Relaxed surfaces of CoAsS (P213)

Miller indices refer to the conventional cell with roughly a = 5.6 Å. A slab's termination, or an adsorbate's site, needn't be the most stable one. Unless it was free, the lattice is the bulk crystal's, which may come from another functional.

A (100) slab (8 As, 8 Co and 8 S atoms), relaxed in r2SCAN:
24
Lattice="5.5606 0 0 0 5.5606 0 0 0 23.698" pbc="T T F"
As 0.773 3.579 7.045
S 2.123 0.751 7.092
Co 2.799 2.716 7.762
Co 0.118 0.02 7.878
S 4.927 2.138 8.234
As 3.465 4.895 8.298
As 2.113 2.072 9.813
S 0.657 4.866 9.815
Co 5.524 2.793 10.416
Co 2.756 5.487 10.493
As 4.895 0.642 11.12
S 3.44 3.404 11.11
S 2.121 0.624 12.588
As 0.665 3.422 12.578
Co 2.805 2.707 13.205
Co 0.036 0.013 13.282
S 4.903 2.086 13.883
As 3.448 4.852 13.885
As 2.096 2.114 15.4
S 0.633 4.918 15.464
Co 5.442 2.801 15.82
Co 2.761 5.497 15.936
S 3.438 3.531 16.606
As 4.787 0.799 16.653

A (221) slab (24 As, 24 Co and 24 S atoms), relaxed in r2SCAN with the first 28 atoms held:
72
Lattice="7.8639 0 0 3.9319 11.7958 0 0 0 24.9659" pbc="T T F"
As 3.932 4.927 10.542
S 2.89 7.903 10.511
Co 3.88 2.587 10.717
Co 7.864 2.639 10.79
S 3.932 0.308 10.892
As 8.884 9.15 10.952
S 6.94 4.627 11.438
As 5.898 7.574 11.398
Co 5.95 11.106 11.644
Co 9.83 11.192 11.619
S 1.966 2.89 11.929
As 8.809 5.873 11.879
S 6.822 1.35 12.365
As 3.932 10.17 12.395
Co 3.88 7.829 12.571
Co 7.864 7.881 12.644
S 3.932 5.551 12.745
As 4.952 2.596 12.806
As 1.966 1.02 13.251
S 6.94 9.869 13.292
Co 2.018 4.553 13.497
Co 5.898 4.639 13.473
As 8.809 11.115 13.732
S 9.83 8.133 13.783
As 7.864 3.617 14.249
S 6.822 6.592 14.219
Co 7.812 1.276 14.424
Co 3.932 1.328 14.497
S 7.968 1.222 7.097
S 6.284 4.869 7.589
As 5.793 10.167 7.626
S 3.194 5.671 7.827
As 9.835 9.771 7.753
Co 7.085 3.011 7.944
Co 2.001 0.663 7.996
Co 6.165 0.467 8.079
As 4.752 7.238 8.24
Co 4.605 3.996 8.487
S 2.854 2.601 8.608
As 7.953 11.554 8.647
S 7.947 7.026 8.948
Co 7.795 9.235 8.893
Co 3.965 9.225 8.995
As 8.849 3.883 9.1
As 5.861 2.249 9.581
Co 5.994 5.928 9.674
Co 9.798 5.974 9.745
S 10.946 11.147 9.671
As 0.998 0.652 10.051
S 5.906 9.452 10.118
S 3.94 10.802 14.648
As 4.931 7.836 14.664
S 2.997 3.28 15.117
As 9.809 6.257 15.131
Co 5.939 9.84 15.332
Co 9.857 9.832 15.382
As 4.846 4.595 15.505
S 5.801 1.557 15.746
S 2.942 0.008 16.017
As 7.874 8.831 16.129
Co 7.722 6.577 16.173
Co 3.921 6.529 16.351
S 7.87 4.318 16.5
As 1.054 1.393 16.596
Co 5.941 3.309 16.974
Co 2 3.392 16.98
As 9.197 11.35 16.964
S 3.068 8.541 17.072
S 5.871 6.958 17.482
As 5.249 9.24 17.479
S 3.027 5.16 18.032
As 3.981 3.123 18.122
